Relaxed structures: Ag2InAlTe4

In Ag2InAlTe4, one In atom in 5 was replaced by Ga, Cd or Pb. All runs used one cell of 40 atoms, in which the atoms and the lattice relaxed.

Ag2InAlTe4 (I-4), relaxed in LC-ωPBE (our DFT code):
{"group": "I-4", "cell": {"a": 6.363, "c": 12.261}, "sites": [["Ag", "2a", 0, 0, 0], ["Ag", "2d", 0, 0.5, 0.75], ["Al", "2c", 0, 0.5, 0.25], ["In", "2b", 0, 0, 0.5], ["Te", "8g", 0.2369, 0.2609, 0.3701]]}

Ga substituting for In in Ag2InAlTe4 (I-4), 1 in 5, relaxed in r2SCAN (our DFT code):
{"group": "I-4", "cell": {"a": 14.38, "c": 12.399}, "sites": [["Ag", "2a", 0, 0, 0], ["Ag", "2c", 0, 0.5, 0.25], ["Ag", "8g", 0.0973, 0.8008, 0.7453], ["Ag", "8g", 0.1018, 0.2976, 0.4994], ["Al", "2d", 0, 0.5, 0.75], ["Al", "8g", 0.098, 0.8018, 0.2534], ["Ga", "2b", 0, 0, 0.5], ["In", "8g", 0.0986, 0.2997, 0.9995], ["Te", "8g", 0.0441, 0.1506, 0.1319], ["Te", "8g", 0.0507, 0.6437, 0.8682], ["Te", "8g", 0.0508, 0.6567, 0.3706], ["Te", "8g", 0.0551, 0.1414, 0.622], ["Te", "8g", 0.2417, 0.754, 0.1334]]}

Ga substituting for In in Ag2InAlTe4 (I-4), 1 in 5, relaxed in PBEsol (our DFT code):
{"group": "I-4", "cell": {"a": 14.176, "c": 12.378}, "sites": [["Ag", "2a", 0, 0, 0], ["Ag", "2c", 0, 0.5, 0.25], ["Ag", "8g", 0.0976, 0.801, 0.7455], ["Ag", "8g", 0.1016, 0.2977, 0.4998], ["Al", "2d", 0, 0.5, 0.75], ["Al", "8g", 0.0982, 0.8017, 0.2532], ["Ga", "2b", 0, 0, 0.5], ["In", "8g", 0.0985, 0.2999, 0.9995], ["Te", "8g", 0.0453, 0.1485, 0.1316], ["Te", "8g", 0.0485, 0.6554, 0.3706], ["Te", "8g", 0.0529, 0.6452, 0.8681], ["Te", "8g", 0.0538, 0.1436, 0.6222], ["Te", "8g", 0.2431, 0.7516, 0.1328]]}

Ga substituting for In in Ag2InAlTe4 (I-4), 1 in 5, relaxed in r2SCAN+rVV10 (our DFT code):
{"group": "I-4", "cell": {"a": 14.292, "c": 12.327}, "sites": [["Ag", "2a", 0, 0, 0], ["Ag", "2c", 0, 0.5, 0.25], ["Ag", "8g", 0.097, 0.8008, 0.7449], ["Ag", "8g", 0.1021, 0.2975, 0.4993], ["Al", "2d", 0, 0.5, 0.75], ["Al", "8g", 0.0979, 0.8018, 0.2535], ["Ga", "2b", 0, 0, 0.5], ["In", "8g", 0.0985, 0.2998, 0.9994], ["Te", "8g", 0.0445, 0.1501, 0.1319], ["Te", "8g", 0.0502, 0.6563, 0.3708], ["Te", "8g", 0.0513, 0.644, 0.8682], ["Te", "8g", 0.055, 0.1418, 0.6218], ["Te", "8g", 0.242, 0.7537, 0.1335]]}

Ga substituting for In in Ag2InAlTe4 (I-4), 1 in 5, relaxed in HSE06 (VASP):
{"group": "I-4", "cell": {"a": 14.392, "c": 12.385}, "sites": [["Ag", "2a", 0, 0, 0], ["Ag", "2c", 0, 0.5, 0.25], ["Ag", "8g", 0.0976, 0.8008, 0.7458], ["Ag", "8g", 0.1015, 0.2977, 0.4993], ["Al", "2d", 0, 0.5, 0.75], ["Al", "8g", 0.0982, 0.8018, 0.2533], ["Ga", "2b", 0, 0, 0.5], ["In", "8g", 0.0986, 0.2997, 0.9995], ["Te", "8g", 0.0437, 0.1514, 0.1317], ["Te", "8g", 0.0499, 0.6433, 0.8684], ["Te", "8g", 0.0516, 0.657, 0.3706], ["Te", "8g", 0.0553, 0.1409, 0.6223], ["Te", "8g", 0.2415, 0.7546, 0.1331]]}

Ga substituting for In in Ag2InAlTe4 (I-4), 1 in 5, relaxed in LC-ωPBE (our DFT code):
{"group": "I-4", "cell": {"a": 14.192, "c": 12.195}, "sites": [["Ag", "2a", 0, 0, 0], ["Ag", "2c", 0, 0.5, 0.25], ["Ag", "8g", 0.0975, 0.8008, 0.7458], ["Ag", "8g", 0.1017, 0.2973, 0.4992], ["Al", "2d", 0, 0.5, 0.75], ["Al", "8g", 0.0981, 0.8018, 0.2535], ["Ga", "2b", 0, 0, 0.5], ["In", "8g", 0.0985, 0.2998, 0.9994], ["Te", "8g", 0.044, 0.1524, 0.1309], ["Te", "8g", 0.0491, 0.6437, 0.8692], ["Te", "8g", 0.0525, 0.6566, 0.3715], ["Te", "8g", 0.0549, 0.1398, 0.6216], ["Te", "8g", 0.2419, 0.7557, 0.1326]]}

Cd substituting for In in Ag2InAlTe4 (I-4), 1 in 5, relaxed in r2SCAN (our DFT code):
{"group": "I-4", "cell": {"a": 14.374, "c": 12.496}, "sites": [["Ag", "2a", 0, 0, 0], ["Ag", "2c", 0, 0.5, 0.25], ["Ag", "8g", 0.0983, 0.2982, 0.5025], ["Ag", "8g", 0.0986, 0.7998, 0.7507], ["Al", "2d", 0, 0.5, 0.75], ["Al", "8g", 0.1021, 0.8011, 0.2496], ["Cd", "2b", 0, 0, 0.5], ["In", "8g", 0.1011, 0.3002, 0.0001], ["Te", "8g", 0.0428, 0.1514, 0.1305], ["Te", "8g", 0.0488, 0.6427, 0.8704], ["Te", "8g", 0.0509, 0.6574, 0.3688], ["Te", "8g", 0.0569, 0.1485, 0.6323], ["Te", "8g", 0.2443, 0.7487, 0.1294]]}

Cd substituting for In in Ag2InAlTe4 (I-4), 1 in 5, relaxed in PBEsol (our DFT code):
{"group": "I-4", "cell": {"a": 14.176, "c": 12.451}, "sites": [["Ag", "2a", 0, 0, 0], ["Ag", "2c", 0, 0.5, 0.25], ["Ag", "8g", 0.0984, 0.2985, 0.5019], ["Ag", "8g", 0.0988, 0.7995, 0.7506], ["Al", "2d", 0, 0.5, 0.75], ["Al", "8g", 0.1021, 0.8016, 0.2501], ["Cd", "2b", 0, 0, 0.5], ["In", "8g", 0.101, 0.3, 0.0002], ["Te", "8g", 0.0443, 0.149, 0.1307], ["Te", "8g", 0.0488, 0.6561, 0.3688], ["Te", "8g", 0.0511, 0.644, 0.8706], ["Te", "8g", 0.055, 0.1501, 0.6311], ["Te", "8g", 0.2454, 0.7467, 0.1296]]}

Cd substituting for In in Ag2InAlTe4 (I-4), 1 in 5, relaxed in r2SCAN+rVV10 (our DFT code):
{"group": "I-4", "cell": {"a": 14.289, "c": 12.419}, "sites": [["Ag", "2a", 0, 0, 0], ["Ag", "2c", 0, 0.5, 0.25], ["Ag", "8g", 0.0981, 0.2983, 0.5025], ["Ag", "8g", 0.0988, 0.7996, 0.7509], ["Al", "2d", 0, 0.5, 0.75], ["Al", "8g", 0.1021, 0.8012, 0.2497], ["Cd", "2b", 0, 0, 0.5], ["In", "8g", 0.1012, 0.3002, 0.0001], ["Te", "8g", 0.0431, 0.1509, 0.1304], ["Te", "8g", 0.0493, 0.643, 0.8706], ["Te", "8g", 0.0504, 0.6571, 0.3688], ["Te", "8g", 0.0564, 0.1488, 0.6322], ["Te", "8g", 0.2445, 0.7481, 0.1294]]}

Cd substituting for In in Ag2InAlTe4 (I-4), 1 in 5, relaxed in HSE06 (VASP):
{"group": "I-4", "cell": {"a": 14.39, "c": 12.477}, "sites": [["Ag", "2a", 0, 0, 0], ["Ag", "2c", 0, 0.5, 0.25], ["Ag", "8g", 0.0983, 0.2985, 0.5027], ["Ag", "8g", 0.0987, 0.7999, 0.7506], ["Al", "2d", 0, 0.5, 0.75], ["Al", "8g", 0.1021, 0.8011, 0.2496], ["Cd", "2b", 0, 0, 0.5], ["In", "8g", 0.1012, 0.3002, 0.0002], ["Te", "8g", 0.0425, 0.1522, 0.1304], ["Te", "8g", 0.0478, 0.6425, 0.8704], ["Te", "8g", 0.0516, 0.6577, 0.3688], ["Te", "8g", 0.0573, 0.1483, 0.6325], ["Te", "8g", 0.244, 0.7494, 0.1292]]}

Pb substituting for In in Ag2InAlTe4 (I-4), 1 in 5, spin-polarized, relaxed in r2SCAN (our DFT code):
{"group": "I-4", "cell": {"a": 14.434, "c": 12.569}, "sites": [["Ag", "2a", 0, 0, 0], ["Ag", "2c", 0, 0.5, 0.25], ["Ag", "8g", 0.097, 0.3002, 0.5022], ["Ag", "8g", 0.1025, 0.7997, 0.7552], ["Al", "2d", 0, 0.5, 0.75], ["Al", "8g", 0.1029, 0.7972, 0.2453], ["In", "8g", 0.1015, 0.3007, 0.0002], ["Pb", "2b", 0, 0, 0.5], ["Te", "8g", 0.0413, 0.1525, 0.1289], ["Te", "8g", 0.0474, 0.6419, 0.8707], ["Te", "8g", 0.0516, 0.6575, 0.3679], ["Te", "8g", 0.0595, 0.1566, 0.6427], ["Te", "8g", 0.2453, 0.7474, 0.1272]]}

Pb substituting for In in Ag2InAlTe4 (I-4), 1 in 5, spin-polarized, relaxed in PBEsol (our DFT code) (doubtful):
{"group": "I-4", "cell": {"a": 14.233, "c": 12.532}, "sites": [["Ag", "2a", 0, 0, 0], ["Ag", "2c", 0, 0.5, 0.25], ["Ag", "8g", 0.0971, 0.3003, 0.5014], ["Ag", "8g", 0.1021, 0.7998, 0.7543], ["Al", "2d", 0, 0.5, 0.75], ["Al", "8g", 0.1026, 0.7972, 0.2457], ["In", "8g", 0.1012, 0.3004, 0.0001], ["Pb", "2b", 0, 0, 0.5], ["Te", "8g", 0.0429, 0.15, 0.1292], ["Te", "8g", 0.0495, 0.6559, 0.3682], ["Te", "8g", 0.05, 0.6435, 0.8707], ["Te", "8g", 0.0584, 0.1586, 0.6416], ["Te", "8g", 0.2455, 0.2535, 0.3725]]}

Pb substituting for In in Ag2InAlTe4 (I-4), 1 in 5, spin-polarized, relaxed in r2SCAN+rVV10 (our DFT code):
{"group": "I-4", "cell": {"a": 14.344, "c": 12.498}, "sites": [["Ag", "2a", 0, 0, 0], ["Ag", "2c", 0, 0.5, 0.25], ["Ag", "8g", 0.0965, 0.2998, 0.5022], ["Ag", "8g", 0.103, 0.7996, 0.7558], ["Al", "2d", 0, 0.5, 0.75], ["Al", "8g", 0.1029, 0.7972, 0.2452], ["In", "8g", 0.1015, 0.3008, 0], ["Pb", "2b", 0, 0, 0.5], ["Te", "8g", 0.0415, 0.1522, 0.1286], ["Te", "8g", 0.048, 0.6421, 0.8709], ["Te", "8g", 0.0512, 0.6572, 0.3679], ["Te", "8g", 0.0589, 0.1569, 0.6431], ["Te", "8g", 0.2457, 0.7467, 0.127]]}

Pb substituting for In in Ag2InAlTe4 (I-4), 1 in 5, spin-polarized, relaxed in HSE06 (VASP):
{"group": "I-4", "cell": {"a": 14.447, "c": 12.55}, "sites": [["Ag", "2a", 0, 0, 0], ["Ag", "2c", 0, 0.5, 0.25], ["Ag", "8g", 0.0973, 0.3006, 0.5019], ["Ag", "8g", 0.1023, 0.7999, 0.7545], ["Al", "2d", 0, 0.5, 0.75], ["Al", "8g", 0.1027, 0.7972, 0.2455], ["In", "8g", 0.1013, 0.3007, 0.0001], ["Pb", "2b", 0, 0, 0.5], ["Te", "8g", 0.0412, 0.1533, 0.1289], ["Te", "8g", 0.0466, 0.6419, 0.8704], ["Te", "8g", 0.0524, 0.6577, 0.3682], ["Te", "8g", 0.06, 0.1556, 0.642], ["Te", "8g", 0.2449, 0.7484, 0.1273]]}

Pb substituting for In in Ag2InAlTe4 (I-4), 1 in 5, spin-polarized, relaxed in LC-ωPBE (our DFT code):
{"group": "I-4", "cell": {"a": 14.247, "c": 12.356}, "sites": [["Ag", "2a", 0, 0, 0], ["Ag", "2c", 0, 0.5, 0.25], ["Ag", "8g", 0.097, 0.3006, 0.5016], ["Ag", "8g", 0.1028, 0.7997, 0.7551], ["Al", "2d", 0, 0.5, 0.75], ["Al", "8g", 0.1026, 0.7972, 0.2454], ["In", "8g", 0.1013, 0.3006, 0.9999], ["Pb", "2b", 0, 0, 0.5], ["Te", "8g", 0.0416, 0.1543, 0.128], ["Te", "8g", 0.0458, 0.6421, 0.8713], ["Te", "8g", 0.0536, 0.6573, 0.3689], ["Te", "8g", 0.0594, 0.1548, 0.6415], ["Te", "8g", 0.2452, 0.7494, 0.1264]]}
